Relaxed crystal structures

La2Sn2O7 (P-1), relaxed in r2SCAN:
{"group": "P-1", "cell": {"a": 7.317, "b": 7.246, "c": 12.887, "alpha": 93.28, "beta": 93.84, "gamma": 89.87}, "sites": [["La", "2i", 0.0184, 0.3602, 0.1222], ["La", "2i", 0.1032, 0.0787, 0.3741], ["La", "2i", 0.2941, 0.832, 0.1366], ["La", "2i", 0.3478, 0.2664, 0.635], ["Sn", "2i", 0.164, 0.5999, 0.4032], ["Sn", "2i", 0.1969, 0.0973, 0.8976], ["Sn", "2i", 0.4174, 0.7648, 0.6316], ["Sn", "2i", 0.5154, 0.7038, 0.8641], ["O", "2i", -0.0185, 0.6871, 0.0745], ["O", "2i", -0.0114, 0.967, 0.8169], ["O", "2i", 0.0313, 0.2325, 0.5561], ["O", "2i", 0.0774, 0.3932, 0.311], ["O", "2i", 0.2267, 0.9512, 0.6222], ["O", "2i", 0.288, 0.1317, 0.0476], ["O", "2i", 0.3023, 0.7754, 0.3267], ["O", "2i", 0.3078, 0.5549, 0.5323], ["O", "2i", 0.2922, 0.8104, 0.9293], ["O", "2i", 0.3846, 0.1978, 0.819], ["O", "2i", 0.3154, 0.5002, 0.1085], ["O", "2i", 0.4025, 0.1331, 0.2466], ["O", "2i", 0.3657, 0.579, 0.7396], ["O", "2i", 0.3856, 0.1824, 0.4591]]}

Sc2Ge2O7 (P-1), relaxed in r2SCAN:
{"group": "P-1", "cell": {"a": 6.704, "b": 6.463, "c": 6.689, "alpha": 79.07, "beta": 99, "gamma": 116.81}, "sites": [["Sc", "2i", 0.1576, 0.2433, 0.3461], ["Sc", "2i", 0.2532, 0.7609, 0.0323], ["Ge", "2i", 0.2538, 0.2833, 0.8383], ["Ge", "2i", 0.3483, 0.7651, 0.553], ["O", "2i", 0.0697, 0.131, 0.6485], ["O", "2i", 0.1088, 0.326, 0.0158], ["O", "2i", 0.1663, 0.734, 0.731], ["O", "2i", 0.2454, 0.613, 0.3369], ["O", "2i", 0.3545, 0.0531, 0.4167], ["O", "2i", 0.397, 0.1248, 0.975], ["O", "2i", 0.4477, 0.5435, 0.7156]]}

Sc2Si2O7 (P-1), relaxed in r2SCAN:
{"group": "P-1", "cell": {"a": 6.523, "b": 6.233, "c": 6.476, "alpha": 80.31, "beta": 97.47, "gamma": 116.53}, "sites": [["Sc", "2i", 0.1627, 0.2475, 0.3504], ["Sc", "2i", 0.2493, 0.762, 0.0338], ["Si", "2i", 0.2568, 0.289, 0.8343], ["Si", "2i", 0.3533, 0.7693, 0.5536], ["O", "2i", 0.071, 0.1314, 0.6646], ["O", "2i", 0.126, 0.3411, 0.0097], ["O", "2i", 0.173, 0.741, 0.7214], ["O", "2i", 0.2483, 0.6212, 0.3468], ["O", "2i", 0.3638, 0.0523, 0.417], ["O", "2i", 0.3958, 0.1405, 0.9625], ["O", "2i", 0.4312, 0.5377, 0.7049]]}

Y2Ge2O7 (P-1), relaxed in r2SCAN:
{"group": "P-1", "cell": {"a": 6.85, "b": 6.809, "c": 12.026, "alpha": 94.3, "beta": 94.52, "gamma": 92.67}, "sites": [["Y", "2i", 0.0316, 0.3332, 0.1173], ["Y", "2i", 0.0883, 0.0793, 0.3701], ["Y", "2i", 0.3134, 0.8267, 0.1259], ["Y", "2i", 0.3637, 0.2625, 0.6256], ["Ge", "2i", 0.154, 0.614, 0.3913], ["Ge", "2i", 0.1703, 0.1494, 0.8884], ["Ge", "2i", 0.4142, 0.7636, 0.6241], ["Ge", "2i", 0.4905, 0.6729, 0.8471], ["O", "2i", -0.0025, 0.6635, 0.0845], ["O", "2i", 0.0025, 0.9753, 0.8111], ["O", "2i", 0.0333, 0.231, 0.5689], ["O", "2i", 0.0746, 0.396, 0.3122], ["O", "2i", 0.2414, 0.9409, 0.6179], ["O", "2i", 0.2347, 0.0966, 0.0258], ["O", "2i", 0.2945, 0.7798, 0.3181], ["O", "2i", 0.3076, 0.5693, 0.5098], ["O", "2i", 0.3046, 0.7249, 0.9323], ["O", "2i", 0.3665, 0.2203, 0.8169], ["O", "2i", 0.3282, 0.4832, 0.1175], ["O", "2i", 0.4263, 0.1296, 0.2307], ["O", "2i", 0.3714, 0.5663, 0.7143], ["O", "2i", 0.384, 0.1715, 0.448]]}
